Relaxed structures: LiLaPbP2

In LiLaPbP2, every Pb atom was replaced by Mg, Ge or Sn. Each began in the structure of LiLaPbP2, and the atoms and the lattice relaxed within its symmetry.

LiLaSnP2 (Pmmm), held on the lattice of LiLaPbP2, relaxed in PBE (VASP):
{"group": "Pmmm", "cell": {"a": 4.08, "b": 4.176, "c": 6.509}, "sites": [["La", "1d", 0.5, 0, 0.5], ["Li", "1f", 0.5, 0.5, 0], ["P", "2r", 0, 0.5, 0.3216], ["Sn", "1a", 0, 0, 0]]}
